Relaxed structures from a DFT study of a vacancy of O at the 180° domain wall on (010) in polar orthorhombic (Pca21) HfO2

They can include metastable forms and reference structures, such as a clean host or a free molecule. Learned potentials proposed many of the starting structures, and made any amorphous part.

The defect with the wall at one place (Hf56O111, charge +2), relaxed in r2SCAN+rVV10:
167
Lattice="5.013 5.2835 0 -5.013 5.2835 0 0.0002 0.0002 35.412" pbc="T T T"
O -1.235 1.385 0.218
O -3.742 6.548 0.219
O 1.271 6.548 0.219
O -1.235 6.668 0.218
Hf 0.051 2.828 1.14
Hf -2.455 5.107 1.14
Hf 2.557 5.108 1.14
Hf 0.051 8.112 1.139
O -3.111 3.332 2.135
O 1.904 3.332 2.134
O -0.602 4.606 2.135
O -0.602 9.89 2.133
O -0.582 1.975 2.904
O -3.088 5.964 2.904
O 1.925 5.965 2.904
O -0.584 7.259 2.902
Hf 0.075 0.187 3.832
Hf 0.075 5.473 3.833
Hf -2.43 7.754 3.832
Hf 2.582 7.755 3.835
O 1.303 4.058 4.848
O -1.202 9.171 4.847
O -1.204 3.889 4.852
O -3.709 4.058 4.854
O 1.335 1.423 5.249
O -1.171 1.239 5.253
O -1.172 6.52 5.254
O 1.333 6.712 5.251
Hf 0.068 2.821 6.173
Hf -2.448 5.128 6.178
Hf 2.57 5.125 6.179
Hf 0.059 8.107 6.181
O -3.161 3.377 7.244
O 1.871 3.362 7.217
O -0.653 4.573 7.232
O -0.641 9.873 7.225
O -0.596 1.966 7.946
O -3.108 5.99 7.945
O 1.889 5.997 7.928
O -0.614 7.254 7.944
Hf 0.096 0.173 8.876
Hf 0.069 5.472 8.856
Hf -2.436 7.769 8.876
Hf 2.614 7.763 8.857
O 1.283 4.084 9.887
O -1.201 9.153 9.933
O -1.232 3.878 9.971
O -3.703 4.107 9.995
O 1.363 1.443 10.328
O -1.143 6.499 10.316
O 3.87 6.467 10.292
O 1.375 6.745 10.297
Hf 0.051 2.802 11.235
Hf 2.535 5.135 11.216
Hf 0.097 8.088 11.191
Hf -2.416 5.162 11.305
O 1.786 3.395 12.23
O -3.263 3.49 12.443
O -0.701 4.52 12.386
O -0.854 9.655 12.43
O -0.677 1.845 12.915
O -0.503 7.135 12.924
O 1.904 5.985 12.996
O -3.136 6.148 13.115
Hf -2.143 7.965 13.738
Hf -2.344 2.482 13.933
Hf -4.884 5.361 13.875
Hf 0.126 5.401 14.006
O 1.437 3.968 14.975
O -1.033 9.132 15.031
O -1.087 3.783 15.055
O -3.599 4.285 15.126
O -1.314 6.506 15.295
O -0.78 1.174 15.401
O 1.441 6.735 15.359
Hf 2.725 5.104 16.403
Hf 0.189 8.115 16.437
Hf 0.166 2.844 16.495
Hf -2.244 5.04 16.48
O 1.99 3.336 17.325
O -3.048 3.322 17.421
O -0.497 4.524 17.411
O -0.584 9.807 17.434
O -3.202 6.079 17.898
O -0.592 7.136 18.025
O -0.607 1.917 18.093
O 1.949 5.969 18.061
Hf 0.127 0.162 19.127
Hf -2.347 7.759 19.105
Hf 0.178 5.451 19.167
Hf 2.648 7.736 19.152
O 1.434 4.046 20.05
O -1.082 3.85 20.057
O -3.591 4.074 20.05
O -1.085 9.121 20.066
O -1.13 6.504 20.433
O -3.62 6.692 20.399
O -1.124 1.209 20.472
O 1.376 6.68 20.463
Hf 0.155 2.799 21.484
Hf -2.353 5.098 21.483
Hf 2.66 5.085 21.502
Hf 0.147 8.099 21.497
O -3.025 3.309 22.401
O 1.987 3.3 22.405
O -0.512 4.596 22.397
O -0.522 9.876 22.415
O -0.558 1.947 23.168
O -3.073 5.965 23.157
O 1.95 5.959 23.172
O -0.563 7.222 23.163
Hf 0.092 0.175 24.188
Hf 0.093 5.453 24.182
Hf -2.416 7.733 24.186
Hf 2.599 7.737 24.182
O 1.303 3.89 25.087
O -1.204 4.018 25.084
O 3.808 4.018 25.087
O 1.303 9.176 25.085
O -1.178 1.261 25.532
O -1.178 6.542 25.529
O -3.684 6.649 25.53
O 1.328 6.651 25.529
Hf 0.043 2.82 26.504
Hf -2.462 5.092 26.505
Hf 2.549 5.093 26.505
Hf 0.044 8.103 26.503
O -1.821 3.31 27.443
O -4.329 4.605 27.442
O 0.683 4.605 27.442
O -1.822 8.593 27.443
O 0.683 1.954 28.215
O -1.824 5.962 28.216
O 3.188 5.962 28.216
O 0.683 7.238 28.215
Hf 0.019 0.173 29.198
Hf 0.019 5.457 29.198
Hf -2.488 7.746 29.199
Hf 2.525 7.745 29.199
O 1.27 3.88 30.151
O -1.237 4.041 30.151
O 3.776 4.041 30.151
O 1.27 9.163 30.151
O -1.23 1.397 30.566
O -3.738 6.524 30.566
O 1.276 6.524 30.566
O -1.23 6.681 30.566
Hf 0.011 2.82 31.536
Hf -2.496 5.104 31.537
Hf 2.517 5.104 31.537
Hf 0.011 8.104 31.536
O -1.842 3.319 32.501
O -4.349 4.607 32.501
O 0.664 4.607 32.5
O -1.842 8.602 32.501
O 0.665 1.967 33.275
O -1.842 5.961 33.275
O 3.171 5.961 33.275
O 0.666 7.25 33.275
Hf 0.017 0.185 34.23
Hf 0.017 5.469 34.23
Hf -2.49 7.745 34.231
Hf 2.524 7.745 34.231
O -1.21 3.911 35.188
O -3.715 4.021 35.187
O 1.297 4.021 35.187
O -1.21 9.195 35.187
